Relaxed structures from a DFT study of W on Ru's site at the coherent twin boundary on (111) in Ru (Fm-3m)

They can include metastable forms and reference structures, such as a clean host or a free molecule. Learned potentials proposed many of the starting structures, and made any amorphous part.

A guest at one site (Ru191W), relaxed in r2SCAN:
192
Lattice="8.0305 -4.6364 0 0 9.2729 0 0 0 34.8831" pbc="T T T"
Ru 4.016 -2.318 0.039
Ru 6.692 -2.319 0.039
Ru 0.002 0.001 0.034
Ru 2.677 0.001 0.036
Ru 5.352 0.001 0.034
Ru 1.339 2.318 0.036
Ru 4.015 2.318 0.036
Ru 6.692 2.317 0.039
Ru 0.001 4.637 0.039
Ru 2.677 4.634 0.034
Ru 5.353 4.637 0.039
Ru 1.338 6.955 0.039
Ru 5.354 -3.091 2.231
Ru 8.029 -3.092 2.225
Ru 4.016 -0.774 2.225
Ru 6.694 -0.774 2.233
Ru 2.677 1.545 2.228
Ru 5.355 1.545 2.225
Ru 1.338 3.865 2.225
Ru 4.015 3.865 2.225
Ru 6.69 3.862 2.233
Ru 0 6.182 2.231
Ru 2.677 6.184 2.233
Ru 1.337 8.499 2.225
Ru 6.693 -3.862 4.392
Ru 5.352 -1.545 4.392
Ru 8.026 -1.543 4.39
Ru 1.342 0.775 4.394
Ru 4.012 0.775 4.394
Ru 6.691 0.774 4.392
Ru 2.677 3.087 4.394
Ru 5.359 3.094 4.39
Ru 1.338 5.407 4.392
Ru 4.016 5.407 4.392
Ru 0.002 7.728 4.392
Ru 2.677 7.722 4.39
Ru 6.69 -2.315 6.624
Ru 0.005 0.003 6.621
Ru 2.677 -0.013 6.607
Ru 5.348 0.003 6.621
Ru 8.027 0.001 6.624
Ru 1.327 2.325 6.607
Ru 4.027 2.325 6.607
Ru 6.695 2.321 6.624
Ru 2.677 4.63 6.621
Ru 5.358 4.637 6.624
Ru 1.34 6.951 6.624
Ru 4.014 6.951 6.624
Ru 5.354 -3.091 8.762
Ru 8.023 -3.098 8.762
Ru 4.025 -0.776 8.762
Ru 6.692 -0.773 8.762
W 2.677 1.545 8.762
Ru 5.361 1.539 8.762
Ru 1.341 3.873 8.762
Ru 4.013 3.873 8.762
Ru 6.692 3.864 8.762
Ru 0 6.182 8.762
Ru 2.677 6.182 8.762
Ru 1.329 8.497 8.762
Ru 6.69 -2.315 10.899
Ru 0.005 0.003 10.902
Ru 2.677 -0.013 10.916
Ru 5.348 0.003 10.902
Ru 8.027 0.001 10.899
Ru 1.327 2.325 10.916
Ru 4.027 2.325 10.916
Ru 6.695 2.321 10.899
Ru 2.677 4.63 10.902
Ru 5.358 4.637 10.899
Ru 1.34 6.951 10.899
Ru 4.014 6.951 10.899
Ru 6.693 -3.862 13.131
Ru 5.352 -1.545 13.131
Ru 8.026 -1.543 13.133
Ru 1.342 0.775 13.129
Ru 4.012 0.775 13.129
Ru 6.691 0.774 13.131
Ru 2.677 3.087 13.129
Ru 5.359 3.094 13.133
Ru 1.338 5.407 13.131
Ru 4.016 5.407 13.131
Ru 0.002 7.728 13.131
Ru 2.677 7.722 13.133
Ru 5.354 -3.091 15.292
Ru 8.029 -3.092 15.298
Ru 4.016 -0.774 15.298
Ru 6.694 -0.774 15.291
Ru 2.677 1.545 15.295
Ru 5.355 1.545 15.298
Ru 1.338 3.865 15.298
Ru 4.015 3.865 15.298
Ru 6.69 3.862 15.291
Ru 0 6.182 15.292
Ru 2.677 6.184 15.291
Ru 1.337 8.499 15.298
Ru 4.016 -2.318 17.484
Ru 6.692 -2.319 17.484
Ru 0.002 0.001 17.489
Ru 2.677 0.001 17.487
Ru 5.352 0.001 17.489
Ru 1.339 2.318 17.487
Ru 4.015 2.318 17.487
Ru 6.692 2.317 17.484
Ru 0.001 4.637 17.484
Ru 2.677 4.634 17.489
Ru 5.353 4.637 17.484
Ru 1.338 6.955 17.484
Ru 6.692 -3.864 19.676
Ru 2.677 -1.546 19.676
Ru 5.354 -1.546 19.676
Ru 1.337 0.772 19.675
Ru 4.016 0.772 19.675
Ru 6.693 0.773 19.676
Ru -0.001 3.091 19.676
Ru 2.677 3.092 19.675
Ru 5.354 3.091 19.676
Ru 1.338 5.41 19.676
Ru 4.015 5.41 19.676
Ru 0 7.727 19.676
Ru 5.354 -3.091 21.841
Ru 1.339 -0.773 21.841
Ru 4.015 -0.773 21.841
Ru 6.692 -0.773 21.841
Ru 0 1.546 21.841
Ru 2.677 1.545 21.844
Ru 5.354 1.546 21.841
Ru 1.338 3.863 21.841
Ru 4.015 3.863 21.841
Ru 6.692 3.864 21.841
Ru 0 6.182 21.841
Ru 2.677 6.182 21.841
Ru 4.015 -2.318 24.067
Ru 6.692 -2.318 24.067
Ru 0 0 24.067
Ru 2.677 -0.001 24.066
Ru 5.354 0 24.067
Ru 1.338 2.318 24.066
Ru 4.016 2.318 24.066
Ru 6.692 2.318 24.067
Ru 0 4.636 24.067
Ru 2.677 4.636 24.067
Ru 5.354 4.636 24.067
Ru 1.339 6.955 24.067
Ru 6.692 -3.864 26.203
Ru 2.677 -1.545 26.203
Ru 5.354 -1.546 26.203
Ru 1.339 0.773 26.203
Ru 4.015 0.773 26.203
Ru 6.692 0.773 26.203
Ru 0 3.091 26.203
Ru 2.677 3.091 26.203
Ru 5.354 3.091 26.203
Ru 1.338 5.409 26.203
Ru 4.015 5.409 26.203
Ru 0 7.727 26.203
Ru 4.015 -2.318 28.34
Ru 6.692 -2.318 28.34
Ru 0 0 28.34
Ru 2.677 -0.001 28.34
Ru 5.354 0 28.34
Ru 1.338 2.318 28.34
Ru 4.016 2.318 28.34
Ru 6.692 2.318 28.34
Ru 0 4.636 28.34
Ru 2.677 4.636 28.34
Ru 5.354 4.636 28.34
Ru 1.339 6.955 28.34
Ru 5.354 -3.091 30.565
Ru 1.339 -0.773 30.565
Ru 4.015 -0.773 30.565
Ru 6.692 -0.773 30.565
Ru 0 1.546 30.565
Ru 2.677 1.545 30.563
Ru 5.354 1.546 30.565
Ru 1.338 3.863 30.565
Ru 4.015 3.863 30.565
Ru 6.692 3.864 30.565
Ru 0 6.182 30.565
Ru 2.677 6.182 30.565
Ru 6.692 -3.864 32.73
Ru 2.677 -1.546 32.73
Ru 5.354 -1.546 32.73
Ru 1.337 0.772 32.731
Ru 4.016 0.772 32.731
Ru 6.693 0.773 32.73
Ru -0.001 3.091 32.73
Ru 2.677 3.092 32.731
Ru 5.354 3.091 32.73
Ru 1.338 5.41 32.73
Ru 4.015 5.41 32.73
Ru 0 7.727 32.73

A guest at one site (Ru191W), relaxed in r2SCAN:
192
Lattice="8.0305 -4.6364 0 0 9.2729 0 0 0 34.8831" pbc="T T T"
Ru 4.017 -2.319 0.042
Ru 6.692 -2.317 0.035
Ru 0 0 0.036
Ru 2.678 0 0.035
Ru 5.354 0 0.039
Ru 1.339 2.319 0.035
Ru 4.013 2.317 0.042
Ru 6.691 2.318 0.035
Ru 0 4.639 0.042
Ru 2.677 4.636 0.039
Ru 5.353 4.636 0.035
Ru 1.339 6.954 0.035
Ru 5.347 -3.087 2.221
Ru 1.337 -0.772 2.225
Ru 4.015 -0.772 2.228
Ru 6.691 -0.774 2.228
Ru 0 1.543 2.225
Ru 2.683 1.549 2.221
Ru 5.355 1.545 2.228
Ru 1.339 3.862 2.228
Ru 4.016 3.865 2.228
Ru 6.694 3.865 2.225
Ru 0 6.175 2.221
Ru 2.675 6.182 2.228
Ru 6.685 -3.859 4.387
Ru 2.671 -1.542 4.397
Ru 5.352 -1.549 4.396
Ru 1.346 0.777 4.387
Ru 4.013 0.776 4.396
Ru 6.696 0.773 4.396
Ru 0 3.084 4.397
Ru 2.678 3.087 4.396
Ru 5.36 3.094 4.397
Ru 1.335 5.41 4.396
Ru 4.018 5.412 4.396
Ru 0 7.719 4.387
Ru 4.016 -2.319 6.628
Ru 6.682 -2.306 6.622
W 0 0 6.619
Ru 2.693 0.003 6.622
Ru 5.354 0 6.624
Ru 1.349 2.33 6.622
Ru 4.014 2.318 6.628
Ru 6.687 2.303 6.622
Ru 0 4.638 6.628
Ru 2.677 4.636 6.624
Ru 5.338 4.639 6.622
Ru 1.344 6.94 6.622
Ru 5.357 -3.093 8.762
Ru 1.343 -0.776 8.769
Ru 4.015 -0.773 8.766
Ru 6.693 -0.773 8.766
Ru 2.674 1.544 8.762
Ru 5.353 1.546 8.766
Ru 0 1.551 8.769
Ru 1.338 3.864 8.766
Ru 4.016 3.863 8.766
Ru 6.687 3.861 8.769
Ru 0 6.186 8.762
Ru 2.677 6.183 8.766
Ru 4.017 -2.319 10.898
Ru 6.689 -2.313 10.916
Ru 0 0 10.887
Ru 2.683 0 10.916
Ru 5.354 0 10.9
Ru 1.342 2.323 10.916
Ru 4.013 2.317 10.898
Ru 6.689 2.313 10.916
Ru 0 4.639 10.898
Ru 2.677 4.636 10.9
Ru 5.348 4.637 10.916
Ru 1.341 6.95 10.916
Ru 6.693 -3.864 13.131
Ru 2.676 -1.545 13.128
Ru 5.355 -1.546 13.128
Ru 1.338 0.772 13.131
Ru 4.014 0.772 13.128
Ru 6.692 0.774 13.128
Ru 0 3.09 13.128
Ru 2.675 3.09 13.128
Ru 5.355 3.092 13.128
Ru 1.339 5.411 13.128
Ru 4.017 5.408 13.128
Ru 0 7.728 13.131
Ru 5.353 -3.091 15.293
Ru 1.339 -0.773 15.295
Ru 4.015 -0.772 15.296
Ru 6.692 -0.773 15.296
Ru 0 1.546 15.295
Ru 2.677 1.546 15.293
Ru 5.354 1.545 15.296
Ru 1.339 3.863 15.296
Ru 4.015 3.864 15.296
Ru 6.692 3.863 15.295
Ru 0 6.181 15.293
Ru 2.677 6.182 15.296
Ru 4.015 -2.318 17.485
Ru 6.692 -2.318 17.485
Ru 0 0 17.485
Ru 2.677 0 17.485
Ru 5.354 0 17.484
Ru 1.338 2.318 17.485
Ru 4.015 2.318 17.485
Ru 6.692 2.318 17.485
Ru 0 4.637 17.485
Ru 2.677 4.636 17.484
Ru 5.354 4.636 17.485
Ru 1.338 6.955 17.485
Ru 6.692 -3.864 19.675
Ru 2.677 -1.545 19.675
Ru 5.354 -1.546 19.675
Ru 1.338 0.773 19.675
Ru 4.015 0.773 19.675
Ru 6.692 0.773 19.675
Ru 0 3.091 19.675
Ru 2.677 3.091 19.675
Ru 5.354 3.091 19.675
Ru 1.338 5.409 19.675
Ru 4.016 5.409 19.675
Ru 0 7.727 19.675
Ru 5.354 -3.091 21.84
Ru 1.339 -0.773 21.841
Ru 4.015 -0.773 21.841
Ru 6.692 -0.773 21.841
Ru 0 1.546 21.841
Ru 2.677 1.545 21.84
Ru 5.354 1.545 21.841
Ru 1.338 3.864 21.841
Ru 4.015 3.864 21.841
Ru 6.692 3.864 21.841
Ru 0 6.182 21.84
Ru 2.677 6.182 21.841
Ru 4.015 -2.318 24.066
Ru 6.692 -2.318 24.066
Ru 0 0 24.065
Ru 2.677 0 24.066
Ru 5.354 0 24.066
Ru 1.338 2.318 24.066
Ru 4.015 2.318 24.066
Ru 6.692 2.318 24.066
Ru 0 4.636 24.066
Ru 2.677 4.636 24.066
Ru 5.354 4.636 24.066
Ru 1.338 6.955 24.066
Ru 6.692 -3.864 26.202
Ru 2.677 -1.545 26.202
Ru 5.354 -1.545 26.202
Ru 1.339 0.773 26.202
Ru 4.015 0.773 26.202
Ru 6.692 0.773 26.202
Ru 0 3.091 26.202
Ru 2.677 3.091 26.202
Ru 5.354 3.091 26.202
Ru 1.338 5.409 26.202
Ru 4.015 5.409 26.202
Ru 0 7.727 26.202
Ru 4.015 -2.318 28.339
Ru 6.692 -2.318 28.339
Ru 0 0 28.338
Ru 2.677 0 28.339
Ru 5.354 0 28.339
Ru 1.339 2.318 28.339
Ru 4.015 2.318 28.339
Ru 6.692 2.318 28.339
Ru 0 4.637 28.339
Ru 2.677 4.636 28.339
Ru 5.354 4.637 28.339
Ru 1.338 6.955 28.339
Ru 5.353 -3.09 30.564
Ru 1.339 -0.773 30.564
Ru 4.016 -0.773 30.564
Ru 6.692 -0.773 30.564
Ru 0 1.546 30.564
Ru 2.678 1.546 30.564
Ru 5.354 1.545 30.564
Ru 1.339 3.864 30.564
Ru 4.015 3.864 30.564
Ru 6.692 3.864 30.564
Ru 0 6.181 30.564
Ru 2.677 6.182 30.564
Ru 6.692 -3.864 32.729
Ru 2.675 -1.545 32.726
Ru 5.354 -1.545 32.731
Ru 1.339 0.773 32.729
Ru 4.016 0.772 32.731
Ru 6.692 0.773 32.731
Ru 0 3.089 32.726
Ru 2.677 3.091 32.731
Ru 5.355 3.092 32.726
Ru 1.339 5.409 32.731
Ru 4.015 5.409 32.731
Ru 0 7.727 32.729

A guest at one site (Ru191W), relaxed in r2SCAN:
192
Lattice="8.0305 -4.6364 0 0 9.2729 0 0 0 34.8831" pbc="T T T"
Ru 6.686 -2.315 0.031
Ru 0.002 0.001 0.034
Ru 2.675 0.001 0.034
Ru 5.353 0.002 0.035
Ru 8.029 -0.001 0.035
Ru 1.338 2.316 0.034
Ru 4.022 2.322 0.031
Ru 6.694 2.317 0.035
Ru 2.678 4.635 0.035
Ru 5.354 4.638 0.035
Ru 1.338 6.947 0.031
Ru 4.013 6.954 0.035
Ru 5.353 -3.088 2.229
Ru 8.024 -3.087 2.213
Ru 4.01 -0.77 2.234
Ru 6.689 -0.774 2.229
Ru 2.683 1.549 2.213
Ru 5.354 1.549 2.229
Ru 1.338 3.857 2.234
Ru 4.018 3.862 2.229
Ru 6.698 3.867 2.234
Ru 0.003 6.18 2.229
Ru 2.674 6.18 2.229
Ru 1.338 8.493 2.213
Ru 5.355 -1.546 4.397
Ru 8.029 -1.536 4.399
W 1.338 0.773 4.394
Ru 4.024 0.769 4.399
Ru 6.692 0.773 4.397
Ru 2.678 3.1 4.399
Ru 5.352 3.09 4.397
Ru 8.023 3.085 4.399
Ru 1.338 5.411 4.397
Ru 4.015 5.409 4.397
Ru 6.683 5.406 4.399
Ru 2.684 7.721 4.399
Ru 4.016 -2.312 6.627
Ru 6.695 -2.32 6.627
Ru 2.684 -0.004 6.64
Ru 5.349 -0.004 6.627
Ru 1.338 2.326 6.64
Ru 4.012 2.316 6.627
Ru 6.691 2.324 6.627
Ru 0.006 4.635 6.627
Ru 2.671 4.635 6.627
Ru 5.358 4.632 6.627
Ru 8.024 4.632 6.64
Ru 1.338 6.958 6.627
Ru 8.029 -3.09 8.771
Ru 4.017 -0.774 8.772
Ru 6.693 -0.772 8.765
Ru 2.678 1.546 8.771
Ru 5.354 1.545 8.765
Ru 8.03 1.546 8.765
Ru 1.338 3.866 8.772
Ru 4.015 3.864 8.765
Ru 6.69 3.863 8.772
Ru 2.678 6.182 8.765
Ru 5.354 6.181 8.765
Ru 1.338 8.499 8.771
Ru 4.015 -2.319 10.902
Ru 6.692 -2.318 10.902
Ru 0.001 0 10.908
Ru 2.676 0 10.908
Ru 5.354 0 10.902
Ru 1.338 2.317 10.908
Ru 4.015 2.318 10.902
Ru 6.692 2.317 10.902
Ru -0.001 4.637 10.902
Ru 2.677 4.637 10.902
Ru 5.353 4.637 10.902
Ru 1.338 6.955 10.902
Ru 6.691 -3.864 13.129
Ru 2.677 -1.546 13.129
Ru 5.353 -1.545 13.129
Ru 1.338 0.773 13.13
Ru 4.016 0.773 13.129
Ru 6.692 0.773 13.131
Ru 0 3.091 13.129
Ru 2.677 3.091 13.129
Ru 5.354 3.091 13.129
Ru 1.338 5.409 13.129
Ru 4.015 5.409 13.131
Ru 0 7.727 13.129
Ru 5.354 -3.091 15.294
Ru 1.338 -0.773 15.295
Ru 4.015 -0.773 15.293
Ru 6.692 -0.773 15.294
Ru -0.001 1.546 15.295
Ru 2.677 1.546 15.295
Ru 5.354 1.546 15.294
Ru 1.338 3.864 15.293
Ru 4.015 3.864 15.294
Ru 6.692 3.864 15.293
Ru 0 6.182 15.294
Ru 2.677 6.182 15.294
Ru 4.015 -2.318 17.484
Ru 6.692 -2.318 17.485
Ru 0 0 17.484
Ru 2.677 0 17.484
Ru 5.354 0 17.484
Ru 1.338 2.318 17.484
Ru 4.015 2.318 17.485
Ru 6.692 2.318 17.484
Ru 0 4.636 17.484
Ru 2.677 4.636 17.484
Ru 5.354 4.636 17.484
Ru 1.338 6.955 17.485
Ru 6.692 -3.864 19.674
Ru 2.677 -1.546 19.674
Ru 5.354 -1.545 19.675
Ru 1.338 0.773 19.675
Ru 4.015 0.773 19.674
Ru 6.692 0.773 19.674
Ru 0 3.091 19.674
Ru 2.677 3.091 19.674
Ru 5.354 3.091 19.675
Ru 1.338 5.409 19.675
Ru 4.015 5.409 19.674
Ru 0 7.727 19.674
Ru 5.354 -3.091 21.84
Ru 1.338 -0.772 21.84
Ru 4.015 -0.773 21.839
Ru 6.692 -0.773 21.84
Ru 0 1.545 21.84
Ru 2.677 1.545 21.84
Ru 5.353 1.545 21.84
Ru 1.338 3.864 21.839
Ru 4.015 3.863 21.84
Ru 6.692 3.864 21.839
Ru 0 6.182 21.84
Ru 2.677 6.182 21.84
Ru 4.015 -2.318 24.064
Ru 6.692 -2.318 24.065
Ru 0 0 24.064
Ru 2.677 0 24.064
Ru 5.354 0 24.064
Ru 1.338 2.318 24.064
Ru 4.016 2.318 24.065
Ru 6.692 2.318 24.064
Ru 0 4.636 24.064
Ru 2.677 4.636 24.064
Ru 5.354 4.637 24.064
Ru 1.338 6.954 24.065
Ru 6.692 -3.864 26.202
Ru 2.677 -1.545 26.202
Ru 5.354 -1.545 26.201
Ru 1.338 0.773 26.201
Ru 4.015 0.773 26.202
Ru 6.692 0.773 26.201
Ru 0 3.091 26.202
Ru 2.677 3.091 26.202
Ru 5.354 3.091 26.201
Ru 1.338 5.409 26.201
Ru 4.015 5.409 26.201
Ru 0 7.727 26.202
Ru 4.015 -2.318 28.338
Ru 6.691 -2.318 28.338
Ru 2.678 -0.001 28.339
Ru 5.354 0 28.338
Ru 1.338 2.32 28.339
Ru 4.016 2.319 28.338
Ru 6.692 2.318 28.338
Ru 0 4.637 28.338
Ru 2.677 4.637 28.338
Ru 5.354 4.636 28.338
Ru 8.029 4.636 28.339
Ru 1.338 6.954 28.338
Ru 5.353 -3.092 30.564
Ru 1.338 -0.772 30.561
Ru 4.014 -0.772 30.56
Ru 6.693 -0.772 30.564
Ru 0 1.545 30.561
Ru 2.677 1.545 30.561
Ru 5.354 1.545 30.564
Ru 1.338 3.862 30.56
Ru 4.015 3.864 30.564
Ru 6.693 3.864 30.56
Ru -0.001 6.182 30.564
Ru 2.678 6.182 30.564
Ru 2.679 -1.546 32.726
Ru 5.355 -1.546 32.733
Ru 1.338 0.773 32.727
Ru 4.016 0.771 32.726
Ru 6.692 0.773 32.731
Ru 0.001 3.093 32.726
Ru 2.676 3.093 32.726
Ru 5.352 3.09 32.733
Ru 8.029 3.091 32.726
Ru 1.338 5.411 32.733
Ru 4.015 5.409 32.731
Ru 6.691 5.408 32.726

A guest at one site (Ru191W), relaxed in r2SCAN:
192
Lattice="8.0305 -4.6364 0 0 9.2729 0 0 0 34.8831" pbc="T T T"
Ru 6.693 -2.316 0.038
Ru 0.005 0.003 0.04
Ru 2.677 -0.007 0.027
Ru 5.349 0.003 0.04
Ru 8.028 -0.002 0.038
Ru 1.332 2.322 0.027
Ru 4.022 2.322 0.027
Ru 6.692 2.321 0.038
Ru 2.677 4.631 0.04
Ru 5.356 4.635 0.038
Ru 1.341 6.954 0.038
Ru 4.013 6.954 0.038
Ru 5.354 -3.091 2.232
Ru 8.019 -3.088 2.232
Ru 4.019 -0.785 2.232
Ru 6.691 -0.772 2.231
W 2.677 1.545 2.235
Ru 5.366 1.548 2.232
Ru 1.33 3.873 2.232
Ru 4.024 3.873 2.232
Ru 6.693 3.864 2.231
Ru 0 6.182 2.232
Ru 2.677 6.181 2.231
Ru 1.335 8.488 2.232
Ru 2.677 -1.539 4.397
Ru 5.357 -1.545 4.4
Ru 1.332 0.769 4.414
Ru 4.021 0.769 4.414
Ru 6.693 0.77 4.4
Ru 0.006 3.087 4.397
Ru 2.677 3.098 4.414
Ru 5.348 3.087 4.397
Ru 8.027 3.092 4.4
Ru 1.341 5.412 4.4
Ru 4.013 5.412 4.4
Ru 6.691 5.406 4.4
Ru 4.017 -2.317 6.63
Ru 6.692 -2.32 6.63
Ru 2.677 0.001 6.629
Ru 5.36 -0.004 6.634
Ru 1.34 2.317 6.629
Ru 4.014 2.317 6.629
Ru 6.692 2.316 6.63
Ru 0.002 4.637 6.63
Ru 2.677 4.644 6.634
Ru 5.352 4.637 6.63
Ru 8.024 4.633 6.634
Ru 1.337 6.956 6.63
Ru 5.354 -3.091 8.764
Ru 1.339 -0.773 8.767
Ru 4.015 -0.773 8.767
Ru 6.692 -0.773 8.763
Ru 0 1.546 8.767
Ru 2.677 1.545 8.766
Ru 5.354 1.546 8.767
Ru 1.338 3.863 8.767
Ru 4.016 3.863 8.767
Ru 6.692 3.864 8.763
Ru 0 6.182 8.764
Ru 2.677 6.182 8.763
Ru 4.016 -2.318 10.903
Ru 6.692 -2.319 10.903
Ru -0.001 0 10.903
Ru 2.677 0 10.903
Ru 5.354 0 10.903
Ru 1.338 2.318 10.903
Ru 4.015 2.318 10.903
Ru 6.692 2.317 10.903
Ru 0.001 4.637 10.903
Ru 2.677 4.637 10.903
Ru 5.353 4.637 10.903
Ru 1.337 6.955 10.903
Ru 6.692 -3.864 13.128
Ru 2.677 -1.545 13.128
Ru 5.354 -1.545 13.128
Ru 1.338 0.773 13.128
Ru 4.016 0.773 13.128
Ru 6.692 0.773 13.128
Ru 0 3.091 13.128
Ru 2.677 3.091 13.128
Ru 5.354 3.091 13.128
Ru 1.338 5.409 13.128
Ru 4.015 5.409 13.128
Ru 0 7.728 13.128
Ru 5.354 -3.091 15.293
Ru 1.338 -0.773 15.293
Ru 4.015 -0.773 15.293
Ru 6.692 -0.773 15.293
Ru 0 1.545 15.293
Ru 2.677 1.545 15.292
Ru 5.354 1.545 15.293
Ru 1.338 3.864 15.293
Ru 4.015 3.864 15.293
Ru 6.692 3.864 15.293
Ru 0 6.182 15.293
Ru 2.677 6.182 15.293
Ru 4.015 -2.318 17.483
Ru 6.692 -2.318 17.483
Ru 0 0 17.483
Ru 2.677 0 17.483
Ru 5.354 0 17.483
Ru 1.338 2.318 17.483
Ru 4.015 2.318 17.483
Ru 6.692 2.318 17.483
Ru 0 4.636 17.483
Ru 2.677 4.636 17.483
Ru 5.354 4.636 17.483
Ru 1.339 6.955 17.483
Ru 6.692 -3.864 19.673
Ru 2.677 -1.546 19.673
Ru 5.354 -1.546 19.673
Ru 1.339 0.773 19.673
Ru 4.015 0.773 19.673
Ru 6.692 0.773 19.673
Ru 0 3.091 19.673
Ru 2.677 3.091 19.673
Ru 5.354 3.091 19.673
Ru 1.338 5.409 19.673
Ru 4.015 5.409 19.673
Ru 0 7.727 19.673
Ru 5.354 -3.091 21.838
Ru 1.338 -0.773 21.839
Ru 4.015 -0.773 21.839
Ru 6.692 -0.773 21.838
Ru 0 1.545 21.839
Ru 2.677 1.545 21.838
Ru 5.354 1.545 21.839
Ru 1.339 3.864 21.839
Ru 4.015 3.864 21.839
Ru 6.692 3.864 21.838
Ru 0 6.182 21.838
Ru 2.677 6.182 21.838
Ru 4.015 -2.318 24.063
Ru 6.693 -2.318 24.063
Ru 0 0 24.063
Ru 2.677 -0.001 24.064
Ru 5.354 0 24.063
Ru 1.338 2.319 24.064
Ru 4.016 2.319 24.064
Ru 6.692 2.318 24.063
Ru 0 4.636 24.063
Ru 2.677 4.636 24.063
Ru 5.354 4.636 24.063
Ru 1.339 6.955 24.063
Ru 6.692 -3.864 26.2
Ru 2.677 -1.546 26.2
Ru 5.354 -1.546 26.2
Ru 1.338 0.773 26.2
Ru 4.015 0.773 26.2
Ru 6.692 0.773 26.2
Ru -0.001 3.091 26.2
Ru 2.677 3.091 26.2
Ru 5.354 3.091 26.2
Ru 1.338 5.409 26.2
Ru 4.016 5.409 26.2
Ru 0 7.727 26.2
Ru 4.016 -2.318 28.338
Ru 6.692 -2.319 28.338
Ru 0.002 0.001 28.334
Ru 2.677 0 28.336
Ru 5.352 0.001 28.334
Ru 1.338 2.318 28.336
Ru 4.015 2.318 28.336
Ru 6.692 2.317 28.338
Ru 0.001 4.637 28.338
Ru 2.677 4.634 28.334
Ru 5.353 4.637 28.338
Ru 1.338 6.955 28.338
Ru 5.354 -3.091 30.565
Ru 8.03 -3.092 30.56
Ru 4.017 -0.773 30.56
Ru 6.693 -0.773 30.568
Ru 2.677 1.545 30.561
Ru 5.355 1.544 30.56
Ru 1.339 3.865 30.56
Ru 4.015 3.865 30.56
Ru 6.691 3.863 30.568
Ru 0 6.182 30.565
Ru 2.677 6.183 30.568
Ru 1.337 8.5 30.56
Ru 6.693 -3.862 32.729
Ru 5.352 -1.546 32.729
Ru 8.025 -1.542 32.723
Ru 1.341 0.774 32.726
Ru 4.013 0.774 32.726
Ru 6.692 0.775 32.729
Ru 2.677 3.088 32.726
Ru 5.359 3.094 32.723
Ru 1.337 5.408 32.729
Ru 4.017 5.408 32.729
Ru 0.002 7.727 32.729
Ru 2.677 7.721 32.723
